Relaxed structures from a DFT study of gaseous C6F6; name: hexafluorobenzene

They can include metastable forms and fragments. An ion may have rearranged or come apart. Learned potentials proposed many of the starting structures.

The neutral form of the molecule with SMILES Fc1c(F)c(F)c(F)c(F)c1F (6 C and 6 F atoms, singlet), relaxed in ωB97X-D3(BJ):
12
pbc="F F F"
F -1.036 2.509 0.124
C -0.529 1.281 0.063
C 0.844 1.101 -0.011
F 1.653 2.156 -0.022
C 1.374 -0.18 -0.074
F 2.691 -0.353 -0.145
C 0.529 -1.281 -0.063
F 1.036 -2.509 -0.124
C -0.844 -1.101 0.011
F -1.653 -2.156 0.021
C -1.374 0.18 0.074
F -2.691 0.353 0.145

The cation of the molecule with SMILES Fc1c(F)c(F)c(F)c(F)c1F (6 C and 6 F atoms, charge +1, doublet), relaxed in ωB97X-D3(BJ):
12
pbc="F F F"
F -1.007 2.453 0.133
C -0.52 1.266 0.067
C 0.898 1.108 -0.008
F 1.645 2.174 -0.01
C 1.416 -0.154 -0.074
F 2.697 -0.383 -0.143
C 0.52 -1.266 -0.066
F 1.007 -2.453 -0.132
C -0.898 -1.108 0.008
F -1.645 -2.174 0.009
C -1.416 0.154 0.074
F -2.697 0.383 0.142

The anion of the molecule with SMILES Fc1c(F)c(F)c(F)c(F)c1F (6 C and 6 F atoms, charge -1, doublet), relaxed in ωB97X-D3(BJ):
12
pbc="F F F"
F -0.983 2.467 0.652
C -0.533 1.303 0.04
C 0.851 1.088 -0.055
F 1.674 2.168 -0.236
C 1.366 -0.173 -0.123
F 2.701 -0.351 -0.371
C 0.529 -1.301 -0.101
F 1.043 -2.499 0.381
C -0.856 -1.086 -0.023
F -1.697 -2.156 -0.174
C -1.37 0.176 0.046
F -2.724 0.362 -0.036
